Relaxed structures: In0.1875Al0.6875Ga0.125N/In0.125Ga0.875N on GaN(10−10)

Each layer is strained to the substrate's lattice, and an alloy is one quasirandom cell.

A superlattice of the two layers (Al22Ga32In10N64), relaxed in r2SCAN:
128
Lattice="10.362 0 0 0 6.364 0 0 0 22.3342" pbc="T T T"
N 5.943 1.454 0.824
In 3.827 1.562 0.926
Al 9.101 1.565 0.938
N 5.71 4.929 0.861
N 0.656 1.571 0.952
N 0.626 4.806 1.009
Al 3.799 4.827 0.997
Al 9.101 4.796 0.955
Al 1.228 3.179 1.84
In 6.51 3.213 1.8
N 8.635 3.18 1.839
Al 6.496 6.357 1.818
Al 1.237 0.018 1.876
N 3.151 3.307 1.925
N 8.417 6.356 1.851
N 3.121 6.261 1.992
N 5.827 0.016 3.618
N 0.54 0.162 3.61
N 0.602 3.036 3.611
Al 3.891 0.018 3.695
Al 9.023 0.028 3.672
Al 9.088 3.148 3.682
Al 3.846 3.177 3.694
N 5.74 3.175 3.758
N 3.371 4.787 4.486
Al 1.271 1.588 4.587
N 3.214 1.586 4.614
Ga 6.449 1.603 4.616
N 8.435 1.594 4.614
In 1.257 4.793 4.558
Ga 6.509 4.767 4.569
N 8.523 4.764 4.581
N 0.66 1.594 6.411
Al 9.111 1.596 6.417
N 5.701 1.722 6.417
N 6.002 4.665 6.413
Al 9.074 4.749 6.448
Al 3.787 1.606 6.462
In 3.884 4.762 6.508
N 0.62 4.764 6.569
N 8.643 0.01 7.348
N 8.428 3.146 7.33
Al 6.509 3.156 7.343
Al 1.224 0.009 7.38
In 6.52 0.053 7.417
Al 1.232 3.165 7.357
N 3.15 0.138 7.478
N 3.121 3.044 7.467
N 5.818 3.18 9.132
Al 9.025 3.184 9.15
N 0.541 3.291 9.082
Al 3.893 3.166 9.184
N 0.607 6.243 9.156
Al 9.091 6.338 9.192
Al 3.842 0.007 9.251
N 5.726 6.345 9.372
Al 1.265 4.73 10.041
N 3.205 4.737 10.043
In 1.291 1.626 10.116
N 3.417 1.62 10.119
N 8.457 1.58 10.057
Ga 6.468 4.738 10.145
N 8.423 4.762 10.051
Ga 6.465 1.603 10.151
N 0.632 4.633 11.815
Ga 3.899 4.73 11.899
Ga 9.052 4.727 11.927
Ga 3.962 1.622 11.963
N 5.911 1.603 12.021
Ga 8.996 1.609 11.977
N 5.856 4.738 11.995
N 0.538 1.698 12.06
N 3.353 6.354 12.746
Ga 1.286 3.194 12.948
N 3.257 3.18 12.936
In 1.247 6.314 12.92
Ga 6.524 6.338 12.912
N 8.479 6.332 12.912
Ga 6.476 3.188 12.979
N 8.411 3.193 12.952
N 0.657 3.199 14.805
Ga 3.866 3.183 14.814
N 5.827 3.18 14.821
Ga 9.076 3.184 14.799
In 3.917 6.363 14.768
N 6.029 6.36 14.794
Ga 9.036 6.358 14.821
N 0.617 6.355 14.921
Ga 1.255 1.602 15.775
Ga 6.515 1.606 15.755
N 8.45 1.606 15.763
N 3.195 1.674 15.81
N 3.194 4.689 15.8
Ga 1.256 4.765 15.795
Ga 6.516 4.752 15.756
N 8.447 4.754 15.768
N 0.6 1.498 17.585
Ga 3.914 1.586 17.608
N 5.872 1.592 17.604
Ga 9.041 1.572 17.633
Ga 3.92 4.778 17.584
N 5.874 4.773 17.6
Ga 9.038 4.792 17.632
N 0.593 4.867 17.59
N 3.364 3.194 18.47
N 3.258 6.347 18.55
In 1.262 3.185 18.629
Ga 6.518 3.186 18.556
N 8.475 3.183 18.603
Ga 1.29 6.361 18.568
Ga 6.47 6.362 18.551
N 8.407 6.363 18.605
N 5.828 0.003 20.388
N 0.636 6.347 20.423
Ga 3.86 6.353 20.419
In 3.932 3.236 20.478
N 6.049 3.193 20.452
Ga 9.019 3.2 20.514
Ga 9.062 6.354 20.454
N 0.598 3.214 20.633
N 3.118 1.502 21.292
Ga 6.556 1.545 21.344
Ga 1.205 1.561 21.417
Ga 6.494 4.835 21.399
N 8.499 1.569 21.459
Ga 1.252 4.822 21.484
N 8.448 4.804 21.494
N 3.195 4.904 21.546
